Relaxed structures from a DFT study of Si at the coincidence interface of Mo(110) with bcc Ta(110)

They can include metastable forms and reference structures, such as a clean host or a free molecule. Learned potentials proposed many of the starting structures, and made any amorphous part.

A periodic cell (Mo54SiTa32), relaxed in r2SCAN with the first 17 atoms held:
87
Lattice="8.1857 0 0 -2.7286 7.7175 0 -0.6268 1.2572 22.9193" pbc="T T T"
Ta 3.364 1.287 19.558
Ta 6.138 2.074 19.581
Ta 0.764 3.126 19.567
Ta 3.575 4.18 19.581
Ta -1.836 4.964 19.558
Ta 0.819 6.128 19.581
Ta 3.491 6.987 19.611
Ta -2.021 7.843 19.581
Mo 5.173 5.881 21.932
Mo 1.683 8.348 21.932
Mo 3.439 3.192 22.01
Mo 6.141 3.328 22.01
Mo -0.281 5.822 22.01
Mo 2.494 5.797 21.977
Mo -1.053 8.415 22.01
Mo 4.36 8.436 21.977
Mo 0.693 3.268 22.154
Mo 3.213 0.733 1.3
Mo 0.445 0.758 1.318
Mo 5.919 0.76 1.313
Mo 2.264 3.329 1.311
Mo 4.981 3.34 1.319
Mo -0.504 3.362 1.302
Mo -1.379 5.915 1.319
Mo 1.367 5.892 1.315
Mo 4.088 5.904 1.286
Mo 1.376 2.072 3.519
Mo 4.106 2.075 3.524
Mo 6.832 2.071 3.53
Mo 0.47 4.646 3.526
Mo 3.195 4.645 3.534
Mo 5.918 4.65 3.53
Mo -0.443 7.215 3.524
Mo 2.291 7.214 3.523
Mo 5.014 7.219 3.537
Mo 0.489 0.818 5.764
Mo 3.221 0.82 5.763
Mo 5.947 0.82 5.764
Mo -0.417 3.391 5.761
Mo 2.311 3.393 5.764
Mo 5.037 3.391 5.761
Mo -1.326 5.966 5.761
Mo 1.401 5.965 5.763
Mo 4.126 5.967 5.76
Mo 1.413 2.135 8.007
Mo 4.141 2.123 7.978
Mo 6.873 2.125 7.987
Mo 0.519 4.706 7.985
Mo 3.232 4.698 7.989
Mo 5.968 4.707 7.969
Mo -0.391 7.288 7.968
Mo 2.335 7.271 8.006
Mo 5.057 7.288 7.987
Mo -1.271 6.041 10.144
Mo 0.542 0.874 10.212
Mo 3.264 0.881 10.211
Mo 5.981 0.893 10.223
Mo 2.369 3.446 10.221
Mo 5.072 3.436 10.162
Mo -0.367 3.451 10.221
Mo 1.435 6.028 10.213
Mo 4.169 6.03 10.22
Si 6.003 4.751 12.117
Ta 7.036 2.285 12.536
Ta 0.487 4.689 12.492
Ta 3.332 4.903 12.534
Ta 5.055 7.25 12.486
Ta 1.589 2.137 12.578
Ta 4.321 2.373 12.588
Ta -0.437 7.22 12.577
Ta 2.28 7.437 12.573
Ta 6.136 4.927 14.711
Ta 3.366 1.047 14.971
Ta 0.531 3.106 15.038
Ta 0.795 5.963 14.986
Ta 3.558 6.753 15.027
Ta -2.042 7.938 14.989
Ta 6.049 1.914 15.057
Ta 3.337 3.872 15.061
Ta -0.673 4.051 17.25
Ta 4.882 5.918 17.25
Ta 7.53 1.118 17.29
Ta 2.049 2.115 17.306
Ta 4.815 3.054 17.307
Ta 2.094 5.017 17.295
Ta -0.633 6.938 17.287
Ta 2.08 7.884 17.289

A periodic cell (Mo54SiTa32), relaxed in r2SCAN with the first 17 atoms held:
87
Lattice="8.1857 0 0 -2.7286 7.7175 0 -0.6268 1.2572 22.9193" pbc="T T T"
Ta 3.364 1.287 19.558
Ta 6.138 2.074 19.581
Ta 0.764 3.126 19.567
Ta 3.575 4.18 19.581
Ta -1.836 4.964 19.558
Ta 0.819 6.128 19.581
Ta 3.491 6.987 19.611
Ta -2.021 7.843 19.581
Mo 5.173 5.881 21.932
Mo 1.683 8.348 21.932
Mo 3.439 3.192 22.01
Mo 6.141 3.328 22.01
Mo -0.281 5.822 22.01
Mo 2.494 5.797 21.977
Mo -1.053 8.415 22.01
Mo 4.36 8.436 21.977
Mo 0.693 3.268 22.154
Mo 0.422 0.721 1.318
Mo 3.186 0.695 1.301
Mo 5.893 0.72 1.313
Mo -0.53 3.325 1.309
Mo 2.238 3.293 1.311
Mo 4.956 3.3 1.322
Mo -1.409 5.875 1.311
Mo 1.337 5.856 1.32
Mo 4.061 5.866 1.295
Mo 1.332 2.011 3.522
Mo 4.063 2.015 3.521
Mo 6.791 2.009 3.527
Mo 0.43 4.582 3.538
Mo 3.151 4.585 3.534
Mo 5.874 4.59 3.534
Mo -0.487 7.154 3.528
Mo 2.247 7.152 3.526
Mo 4.966 7.161 3.546
Mo 3.15 0.721 5.746
Mo 4.978 3.307 5.748
Mo 0.423 0.726 5.755
Mo 5.861 0.743 5.788
Mo -0.486 3.304 5.755
Mo 2.265 3.286 5.789
Mo -1.393 5.873 5.76
Mo 1.333 5.872 5.754
Mo 4.065 5.875 5.754
Mo 1.327 2.016 7.97
Si 4.064 2.014 7.981
Mo 6.807 2.017 7.975
Mo 0.427 4.593 7.981
Mo 3.149 4.601 7.977
Mo 5.876 4.58 7.985
Mo -0.468 7.184 7.965
Mo 2.248 7.153 7.97
Mo 4.977 7.164 7.981
Mo 0.444 0.713 10.182
Mo 3.152 0.728 10.18
Mo 5.857 0.749 10.157
Mo -0.468 3.296 10.18
Mo 2.268 3.284 10.158
Mo 4.983 3.316 10.195
Mo -1.395 5.871 10.181
Mo 1.312 5.886 10.184
Mo 4.049 5.886 10.18
Mo 5.814 4.498 12.431
Ta 1.43 2.004 12.531
Ta 6.905 1.969 12.465
Ta 4.132 2.114 12.469
Ta 0.313 4.569 12.483
Ta 3.069 4.681 12.471
Ta 4.998 7.053 12.469
Ta 2.204 7.249 12.527
Ta -0.496 7.138 12.577
Ta -1.853 5.185 14.933
Ta 3.399 1.082 14.972
Ta 6.063 2.169 15.029
Ta 0.699 3.16 15.021
Ta 3.576 3.961 15.034
Ta 0.914 5.976 14.963
Ta 3.561 6.922 15.006
Ta -2.06 8.052 14.963
Ta 7.548 1.191 17.283
Ta 2.089 2.155 17.291
Ta 4.857 3.11 17.269
Ta -0.582 4.089 17.263
Ta 2.163 5.051 17.289
Ta 4.887 6.014 17.263
Ta -0.599 6.977 17.272
Ta 2.11 7.924 17.278

A periodic cell (Mo54SiTa32), relaxed in r2SCAN with the first 17 atoms held:
87
Lattice="8.1857 0 0 -2.7286 7.7175 0 -0.6268 1.2572 22.9193" pbc="T T T"
Ta 3.364 1.287 19.558
Ta 6.138 2.074 19.581
Ta 0.764 3.126 19.567
Ta 3.575 4.18 19.581
Ta -1.836 4.964 19.558
Ta 0.819 6.128 19.581
Ta 3.491 6.987 19.611
Ta -2.021 7.843 19.581
Mo 5.173 5.881 21.932
Mo 1.683 8.348 21.932
Mo 3.439 3.192 22.01
Mo 6.141 3.328 22.01
Mo -0.281 5.822 22.01
Mo 2.494 5.797 21.977
Mo -1.053 8.415 22.01
Mo 4.36 8.436 21.977
Mo 0.693 3.268 22.154
Mo 0.417 0.718 1.313
Mo 3.183 0.69 1.302
Mo 5.888 0.717 1.317
Mo -0.534 3.32 1.31
Mo 2.239 3.287 1.316
Mo 4.955 3.298 1.315
Mo -1.41 5.874 1.317
Mo 1.336 5.851 1.315
Mo 4.059 5.862 1.295
Mo 1.327 2.003 3.524
Mo 4.057 2.006 3.529
Mo 6.789 1.996 3.541
Mo 0.419 4.576 3.525
Mo 3.14 4.579 3.545
Mo 5.866 4.577 3.535
Mo -0.494 7.145 3.52
Mo 2.241 7.146 3.527
Mo 4.963 7.147 3.534
Mo 3.151 0.722 5.747
Mo -1.408 5.85 5.746
Mo 0.435 0.699 5.79
Mo 5.872 0.717 5.756
Mo -0.499 3.289 5.756
Mo 2.238 3.288 5.755
Mo 4.964 3.287 5.758
Mo 1.306 5.874 5.788
Mo 4.054 5.858 5.756
Mo 1.32 2.01 7.971
Mo 4.037 1.976 7.979
Mo 6.781 1.997 7.987
Mo 0.417 4.562 7.97
Mo 3.141 4.569 7.988
Mo 5.883 4.591 7.986
Si -0.49 7.148 7.964
Mo 2.246 7.145 7.969
Mo 4.954 7.143 7.972
Mo 0.466 0.672 10.154
Mo 3.147 0.717 10.177
Mo 5.88 0.708 10.188
Mo -0.482 3.277 10.181
Mo 2.226 3.289 10.188
Mo 4.967 3.293 10.206
Mo -1.41 5.847 10.175
Mo 1.268 5.892 10.155
Mo 4.037 5.867 10.18
Mo 5.795 4.467 12.439
Ta 6.904 1.933 12.46
Ta 1.423 1.99 12.525
Ta 4.126 2.101 12.477
Ta 0.283 4.556 12.495
Ta 3.042 4.667 12.463
Ta 4.999 7.017 12.48
Ta 2.195 7.236 12.521
Ta -0.5 7.129 12.57
Ta -1.85 5.191 14.931
Ta 3.405 1.092 14.974
Ta 6.075 2.187 15.03
Ta 0.718 3.162 15.025
Ta 3.583 3.979 15.033
Ta 0.911 5.984 14.958
Ta 3.555 6.943 15.009
Ta -2.053 8.053 14.957
Ta 7.551 1.195 17.283
Ta 2.093 2.16 17.29
Ta 4.86 3.118 17.265
Ta -0.578 4.093 17.264
Ta 2.165 5.056 17.289
Ta 4.889 6.024 17.264
Ta -0.595 6.981 17.271
Ta 2.115 7.93 17.277

A periodic cell (Mo54SiTa32), relaxed in r2SCAN with the first 17 atoms held:
87
Lattice="8.1857 0 0 -2.7286 7.7175 0 -0.6268 1.2572 22.9193" pbc="T T T"
Ta 3.364 1.287 19.558
Ta 6.138 2.074 19.581
Ta 0.764 3.126 19.567
Ta 3.575 4.18 19.581
Ta -1.836 4.964 19.558
Ta 0.819 6.128 19.581
Ta 3.491 6.987 19.611
Ta -2.021 7.843 19.581
Mo 5.173 5.881 21.932
Mo 1.683 8.348 21.932
Mo 3.439 3.192 22.01
Mo 6.141 3.328 22.01
Mo -0.281 5.822 22.01
Mo 2.494 5.797 21.977
Mo -1.053 8.415 22.01
Mo 4.36 8.436 21.977
Mo 0.693 3.268 22.154
Mo 0.416 0.721 1.317
Mo 3.184 0.692 1.306
Mo 5.888 0.719 1.307
Mo -0.532 3.323 1.305
Mo 2.237 3.29 1.312
Mo 4.955 3.299 1.325
Mo -1.411 5.876 1.317
Mo 1.335 5.853 1.315
Mo 4.056 5.866 1.295
Mo 1.33 2.007 3.524
Mo 4.051 2.015 3.537
Mo 6.784 2.005 3.531
Mo 0.419 4.583 3.523
Mo 3.147 4.582 3.533
Mo 5.868 4.582 3.529
Mo -0.495 7.153 3.52
Mo 2.242 7.152 3.532
Mo 4.97 7.15 3.545
Mo -0.497 3.29 5.745
Mo 1.334 5.878 5.745
Mo 0.414 0.723 5.755
Mo 3.151 0.724 5.758
Mo 5.874 0.724 5.758
Mo 2.215 3.311 5.787
Mo 4.966 3.293 5.754
Mo -1.379 5.856 5.788
Mo 4.056 5.872 5.753
Mo 1.332 2 7.971
Mo 4.052 2.007 7.979
Mo 6.793 2.025 7.983
Si 0.415 4.582 7.977
Mo 3.158 4.581 7.974
Mo 5.862 4.589 7.972
Mo 2.227 7.141 7.975
Mo -0.492 7.168 7.96
Mo 4.969 7.156 7.981
Mo -1.368 5.844 10.146
Mo 0.437 0.706 10.181
Mo 3.15 0.725 10.182
Mo 5.88 0.721 10.191
Mo -0.485 3.287 10.177
Mo 2.196 3.324 10.157
Mo 4.969 3.31 10.196
Mo 1.309 5.882 10.178
Mo 4.044 5.879 10.177
Mo 5.798 4.484 12.426
Ta 1.418 2.001 12.525
Ta 6.898 1.955 12.481
Ta 4.114 2.111 12.453
Ta 0.287 4.563 12.499
Ta 3.048 4.682 12.471
Ta 5.005 7.033 12.467
Ta 2.207 7.251 12.539
Ta -0.492 7.139 12.562
Ta -1.848 5.184 14.922
Ta 3.404 1.089 14.97
Ta 6.069 2.174 15.034
Ta 0.717 3.158 15.024
Ta 3.586 3.967 15.03
Ta 0.916 5.983 14.965
Ta 3.568 6.928 15.011
Ta -2.048 8.049 14.962
Ta 7.553 1.191 17.285
Ta 2.093 2.155 17.29
Ta 4.859 3.113 17.264
Ta -0.578 4.09 17.264
Ta 2.167 5.053 17.29
Ta 4.893 6.018 17.263
Ta -0.594 6.978 17.272
Ta 2.113 7.926 17.278

A periodic cell (Mo54SiTa32), relaxed in r2SCAN with the first 17 atoms held:
87
Lattice="8.1857 0 0 -2.7286 7.7175 0 -0.6268 1.2572 22.9193" pbc="T T T"
Ta 3.364 1.287 19.558
Ta 6.138 2.074 19.581
Ta 0.764 3.126 19.567
Ta 3.575 4.18 19.581
Ta -1.836 4.964 19.558
Ta 0.819 6.128 19.581
Ta 3.491 6.987 19.611
Ta -2.021 7.843 19.581
Mo 5.173 5.881 21.932
Mo 1.683 8.348 21.932
Mo 3.439 3.192 22.01
Mo 6.141 3.328 22.01
Mo -0.281 5.822 22.01
Mo 2.494 5.797 21.977
Mo -1.053 8.415 22.01
Mo 4.36 8.436 21.977
Mo 0.693 3.268 22.154
Mo 0.418 0.719 1.314
Mo 3.183 0.692 1.305
Mo 5.889 0.717 1.312
Mo -0.529 3.32 1.309
Mo 2.239 3.29 1.306
Mo 4.955 3.298 1.324
Mo -1.409 5.874 1.315
Mo 1.337 5.852 1.317
Mo 4.059 5.864 1.292
Mo 1.331 2.005 3.528
Mo 4.064 2.002 3.537
Mo 6.785 2.003 3.527
Mo 0.416 4.583 3.537
Mo 3.148 4.577 3.536
Mo 5.871 4.578 3.53
Mo -0.491 7.148 3.52
Mo 2.242 7.146 3.527
Mo 4.967 7.149 3.531
Mo 0.424 0.724 5.745
Mo 4.052 5.855 5.744
Mo 3.149 0.72 5.757
Mo 5.895 0.701 5.786
Mo -0.488 3.29 5.753
Mo 2.239 3.292 5.759
Mo 4.965 3.289 5.752
Mo -1.417 5.879 5.788
Mo 1.33 5.859 5.754
Mo 1.319 1.988 7.975
Mo 4.054 1.999 7.978
Mo 6.781 2.013 7.972
Mo 0.417 4.578 7.98
Mo 3.156 4.588 7.983
Mo 5.884 4.566 7.97
Mo 2.227 7.147 7.969
Si 4.967 7.148 7.976
Mo -0.478 7.151 7.959
Mo -1.434 5.884 10.144
Mo 0.439 0.703 10.176
Mo 3.148 0.719 10.181
Mo 5.915 0.687 10.155
Mo -0.478 3.283 10.176
Mo 2.232 3.292 10.192
Mo 4.975 3.298 10.194
Mo 1.302 5.873 10.182
Mo 4.042 5.864 10.174
Mo 5.804 4.472 12.424
Ta 6.91 1.944 12.465
Ta 1.426 2.004 12.541
Ta 4.132 2.09 12.45
Ta 0.288 4.567 12.48
Ta 3.054 4.662 12.484
Ta 4.996 7.02 12.485
Ta 2.203 7.232 12.52
Ta -0.499 7.139 12.564
Ta -1.857 5.19 14.922
Ta 3.402 1.091 14.971
Ta 6.065 2.187 15.024
Ta 0.706 3.168 15.027
Ta 3.581 3.974 15.037
Ta 0.903 5.986 14.962
Ta 3.548 6.941 15.008
Ta -2.055 8.056 14.962
Ta 7.548 1.196 17.283
Ta 2.092 2.158 17.291
Ta 4.857 3.115 17.264
Ta -0.581 4.093 17.263
Ta 2.161 5.056 17.289
Ta 4.888 6.023 17.263
Ta -0.598 6.982 17.271
Ta 2.11 7.929 17.276

A periodic cell (Mo54SiTa32), relaxed in r2SCAN with the first 17 atoms held:
87
Lattice="8.1857 0 0 -2.7286 7.7175 0 -0.6268 1.2572 22.9193" pbc="T T T"
Ta 3.364 1.287 19.558
Ta 6.138 2.074 19.581
Ta 0.764 3.126 19.567
Ta 3.575 4.18 19.581
Ta -1.836 4.964 19.558
Ta 0.819 6.128 19.581
Ta 3.491 6.987 19.611
Ta -2.021 7.843 19.581
Mo 5.173 5.881 21.932
Mo 1.683 8.348 21.932
Mo 3.439 3.192 22.01
Mo 6.141 3.328 22.01
Mo -0.281 5.822 22.01
Mo 2.494 5.797 21.977
Mo -1.053 8.415 22.01
Mo 4.36 8.436 21.977
Mo 0.693 3.268 22.154
Mo 0.419 0.718 1.314
Mo 3.185 0.689 1.301
Mo 5.891 0.717 1.316
Mo -0.531 3.321 1.305
Mo 2.237 3.287 1.312
Mo 4.954 3.298 1.325
Mo 1.337 5.85 1.318
Mo -1.411 5.874 1.32
Mo 4.058 5.863 1.286
Mo 1.331 2.002 3.523
Mo 4.059 2.006 3.525
Mo 6.787 2 3.527
Mo 0.42 4.579 3.525
Mo 3.149 4.578 3.536
Mo 5.875 4.574 3.541
Mo -0.491 7.146 3.522
Mo 2.238 7.149 3.541
Mo 4.966 7.148 3.538
Mo 0.413 0.707 5.747
Mo 2.243 3.296 5.745
Mo 3.13 0.728 5.79
Mo 5.876 0.712 5.754
Mo -0.471 3.276 5.786
Mo 4.968 3.289 5.754
Mo -1.4 5.862 5.757
Mo 1.333 5.861 5.754
Mo 4.059 5.86 5.759
Si 1.331 2.001 7.973
Mo 4.069 1.995 7.967
Mo 6.775 1.999 7.973
Mo 0.416 4.588 7.971
Mo 3.138 4.553 7.984
Mo 5.88 4.576 7.986
Mo -0.483 7.139 7.961
Mo 2.24 7.144 7.98
Mo 4.982 7.16 7.978
Mo -0.443 3.251 10.149
Mo 0.436 0.689 10.177
Mo 3.119 0.734 10.152
Mo 5.882 0.704 10.185
Mo 2.238 3.288 10.182
Mo 4.975 3.29 10.197
Mo -1.401 5.853 10.181
Mo 1.305 5.867 10.184
Mo 4.045 5.862 10.186
Mo 5.816 4.454 12.416
Ta 6.907 1.92 12.468
Ta 1.423 1.989 12.53
Ta 4.123 2.089 12.458
Ta 0.293 4.55 12.49
Ta 3.053 4.658 12.489
Ta 4.995 7.003 12.496
Ta 2.195 7.226 12.511
Ta -0.501 7.126 12.566
Ta -1.852 5.192 14.926
Ta 3.402 1.092 14.968
Ta 6.067 2.189 15.024
Ta 0.711 3.166 15.021
Ta 3.588 3.976 15.04
Ta 0.909 5.984 14.962
Ta 3.55 6.945 15.015
Ta -2.057 8.052 14.962
Ta 7.549 1.197 17.283
Ta 2.093 2.16 17.289
Ta 4.862 3.117 17.263
Ta -0.577 4.095 17.263
Ta 2.164 5.058 17.291
Ta 4.891 6.023 17.264
Ta -0.596 6.981 17.271
Ta 2.113 7.931 17.276

A slab (Mo54SiTa32), relaxed in r2SCAN with the first 17 atoms held:
87
Lattice="8.1857 0 0 -2.7286 7.7175 0 0 0 35.09" pbc="T T F"
Ta 0.708 0.125 13.314
Ta 3.364 1.287 13.292
Ta 6.138 2.074 13.314
Ta 0.764 3.126 13.301
Ta 3.575 4.18 13.314
Ta 6.35 4.964 13.292
Ta 0.819 6.128 13.314
Ta 3.491 6.987 13.344
Mo 4.412 0.63 15.666
Mo 1.676 0.697 15.743
Mo 7.089 0.718 15.71
Mo 3.439 3.192 15.743
Mo 6.141 3.328 15.743
Mo -0.281 5.822 15.743
Mo 2.494 5.797 15.71
Mo 5.173 5.881 15.666
Mo 0.693 3.268 15.888
Ta 4.871 0.214 6.508
Ta 7.597 1.195 6.509
Ta 2.141 2.145 6.512
Ta 4.863 3.117 6.508
Ta -0.601 4.087 6.508
Ta 2.131 5.036 6.511
Ta 4.854 6.016 6.506
Ta -0.596 6.976 6.508
Ta 0.763 0.216 8.708
Ta 3.491 1.192 8.712
Ta 6.223 2.142 8.707
Ta 0.77 3.117 8.717
Ta 3.502 4.09 8.711
Ta 6.234 5.041 8.707
Ta 0.777 6.017 8.71
Ta 3.499 6.975 8.706
Ta 4.85 0.233 11.01
Ta 7.582 1.181 11.013
Ta 2.122 2.16 11.03
Ta 4.867 3.118 11.015
Ta -0.584 4.075 11.018
Ta 2.136 5.059 11.021
Ta 4.873 6.005 11.006
Ta -0.597 6.972 11.014
Mo 2.556 1.947 17.948
Mo 3.429 7.119 17.942
Mo -0.211 1.975 17.965
Mo 5.262 1.972 17.96
Mo 1.608 4.546 17.961
Mo -1.163 4.576 17.955
Mo 4.324 4.552 17.968
Mo -2.039 7.132 17.963
Mo 0.708 7.107 17.964
Mo 1.605 0.684 20.171
Mo 4.338 0.687 20.177
Mo 7.066 0.689 20.183
Mo 0.701 3.259 20.173
Mo 3.43 3.265 20.171
Mo 6.154 3.26 20.175
Mo -0.211 5.835 20.173
Mo 2.519 5.834 20.182
Mo 5.241 5.836 20.18
Mo -0.219 1.975 22.407
Mo 2.518 1.974 22.419
Mo 5.251 1.973 22.405
Mo -1.122 4.548 22.411
Mo 4.338 4.547 22.407
Mo 1.603 4.554 22.407
Mo -2.03 7.118 22.407
Mo 0.703 7.117 22.405
Mo 3.427 7.119 22.411
Mo 1.619 0.704 24.625
Mo 3.416 3.245 24.625
Mo 6.147 3.258 24.649
Mo 5.244 5.835 24.649
Mo 4.355 0.674 24.659
Mo 7.073 0.695 24.651
Mo 0.679 3.275 24.659
Mo -0.212 5.844 24.651
Mo 2.515 5.822 24.651
Mo 2.52 1.973 26.736
Mo -0.232 1.999 26.771
Mo 5.266 1.952 26.775
Mo 4.293 4.484 26.786
Mo 1.581 4.56 26.774
Mo 0.723 7.106 26.777
Mo -1.989 7.184 26.787
Mo -1.158 4.575 26.861
Mo 3.459 7.095 26.863
Si 5.241 5.836 28.56

A slab (Mo54SiTa32), relaxed in r2SCAN with the first 17 atoms held:
87
Lattice="8.1857 0 0 -2.7286 7.7175 0 0 0 35.09" pbc="T T F"
Ta 0.708 0.125 13.314
Ta 3.364 1.287 13.292
Ta 6.138 2.074 13.314
Ta 0.764 3.126 13.301
Ta 3.575 4.18 13.314
Ta 6.35 4.964 13.292
Ta 0.819 6.128 13.314
Ta 3.491 6.987 13.344
Mo 4.412 0.63 15.666
Mo 1.676 0.697 15.743
Mo 7.089 0.718 15.71
Mo 3.439 3.192 15.743
Mo 6.141 3.328 15.743
Mo -0.281 5.822 15.743
Mo 2.494 5.797 15.71
Mo 5.173 5.881 15.666
Mo 0.693 3.268 15.888
Si 6.222 5.051 4.997
Ta 4.869 3.126 6.418
Ta -0.602 6.969 6.418
Ta 4.845 0.233 6.457
Ta 7.587 1.196 6.496
Ta 2.153 2.141 6.461
Ta -0.4 3.944 6.533
Ta 2.128 5.047 6.5
Ta 4.656 6.16 6.53
Ta 0.766 0.212 8.693
Ta 3.488 1.194 8.674
Ta 6.214 2.153 8.696
Ta 3.507 4.089 8.695
Ta 6.231 5.044 8.706
Ta 0.766 6.023 8.699
Ta 0.809 3.09 8.782
Ta 3.451 7.009 8.77
Ta 4.828 0.25 11.01
Ta 7.579 1.182 11.004
Ta 2.137 2.151 11.028
Ta 4.876 3.134 11.012
Ta -0.592 4.081 11.021
Ta 2.134 5.063 11.013
Ta 4.88 6.001 11.009
Ta -0.609 6.96 11.011
Mo 3.43 7.12 17.941
Mo 2.558 1.949 17.95
Mo -0.209 1.976 17.964
Mo 5.262 1.974 17.96
Mo 1.611 4.549 17.96
Mo -1.161 4.578 17.955
Mo 4.326 4.555 17.968
Mo -2.038 7.133 17.963
Mo 0.708 7.109 17.964
Mo 1.609 0.689 20.173
Mo 4.343 0.688 20.177
Mo 7.067 0.692 20.184
Mo 0.701 3.263 20.172
Mo 3.43 3.265 20.173
Mo 6.157 3.261 20.176
Mo -0.207 5.838 20.174
Mo 2.519 5.836 20.183
Mo 5.242 5.839 20.179
Mo -0.211 1.975 22.412
Mo 2.52 1.976 22.409
Mo 5.246 1.978 22.41
Mo 4.34 4.55 22.41
Mo -1.119 4.55 22.41
Mo 1.611 4.551 22.412
Mo -2.028 7.12 22.41
Mo 0.699 7.124 22.41
Mo 3.429 7.122 22.41
Mo 1.611 0.691 24.651
Mo 4.34 0.69 24.652
Mo 7.068 0.693 24.652
Mo 0.701 3.263 24.653
Mo 3.429 3.262 24.651
Mo 6.157 3.264 24.651
Mo -0.21 5.836 24.651
Mo 2.518 5.834 24.652
Mo 5.247 5.836 24.653
Mo -0.209 1.977 26.769
Mo 2.523 1.974 26.772
Mo 5.247 1.977 26.773
Mo 1.609 4.549 26.769
Mo 4.339 4.548 26.773
Mo -1.123 4.551 26.772
Mo -2.028 7.122 26.773
Mo 0.7 7.121 26.773
Mo 3.429 7.122 26.773

A slab (Mo54SiTa32), relaxed in r2SCAN with the first 17 atoms held:
87
Lattice="8.1857 0 0 -2.7286 7.7175 0 0 0 35.09" pbc="T T F"
Ta 0.708 0.125 13.314
Ta 3.364 1.287 13.292
Ta 6.138 2.074 13.314
Ta 0.764 3.126 13.301
Ta 3.575 4.18 13.314
Ta 6.35 4.964 13.292
Ta 0.819 6.128 13.314
Ta 3.491 6.987 13.344
Mo 4.412 0.63 15.666
Mo 1.676 0.697 15.743
Mo 7.089 0.718 15.71
Mo 3.439 3.192 15.743
Mo 6.141 3.328 15.743
Mo -0.281 5.822 15.743
Mo 2.494 5.797 15.71
Mo 5.173 5.881 15.666
Mo 0.693 3.268 15.888
Ta 4.87 0.215 6.508
Ta 7.596 1.195 6.509
Ta 2.141 2.145 6.512
Ta 4.862 3.117 6.508
Ta -0.603 4.087 6.508
Ta 2.13 5.036 6.511
Ta 4.852 6.017 6.506
Ta -0.597 6.976 6.507
Ta 0.762 0.216 8.708
Ta 3.49 1.193 8.712
Ta 6.222 2.143 8.707
Ta 0.769 3.117 8.717
Ta 3.501 4.09 8.711
Ta 6.233 5.041 8.707
Ta 0.776 6.018 8.709
Ta 3.498 6.975 8.706
Ta 4.849 0.234 11.009
Ta 7.581 1.182 11.013
Ta 2.122 2.16 11.031
Ta 4.867 3.118 11.015
Ta -0.584 4.075 11.019
Ta 2.135 5.059 11.021
Ta 4.873 6.005 11.005
Ta -0.598 6.973 11.014
Mo 2.559 1.948 17.949
Mo 3.432 7.121 17.947
Mo -0.206 1.976 17.957
Mo 5.265 1.975 17.961
Mo 1.61 4.547 17.96
Mo -1.163 4.577 17.959
Mo 4.323 4.556 17.966
Mo -2.039 7.133 17.966
Mo 0.71 7.108 17.966
Mo 1.605 0.685 20.169
Mo 4.337 0.69 20.183
Mo 7.066 0.693 20.186
Mo 0.704 3.261 20.177
Mo 3.437 3.268 20.172
Mo 6.157 3.26 20.166
Mo -0.207 5.837 20.172
Mo 2.522 5.835 20.182
Mo 5.246 5.837 20.186
Mo -0.209 1.976 22.421
Mo 2.517 1.976 22.43
Mo 5.26 1.977 22.406
Mo -1.12 4.545 22.41
Mo 4.332 4.544 22.414
Mo 1.608 4.551 22.398
Mo -2.027 7.124 22.399
Mo 0.706 7.117 22.385
Mo 3.435 7.119 22.407
Mo 1.659 0.691 24.624
Mo 4.376 0.699 24.612
Mo 3.415 3.25 24.625
Mo -0.218 5.82 24.61
Mo 5.246 5.842 24.632
Mo 7.092 0.693 24.665
Mo 6.151 3.248 24.66
Mo 0.683 3.27 24.662
Mo 2.482 5.841 24.662
Mo 2.522 1.978 26.697
Mo 5.232 1.919 26.814
Mo -0.259 1.99 26.788
Mo 4.353 4.547 26.801
Mo 1.573 4.583 26.757
Mo -1.966 7.137 26.797
Si 0.719 7.156 26.792
Mo -1.12 4.566 26.867
Mo 3.408 7.084 26.88
Mo 5.107 5.958 28.564
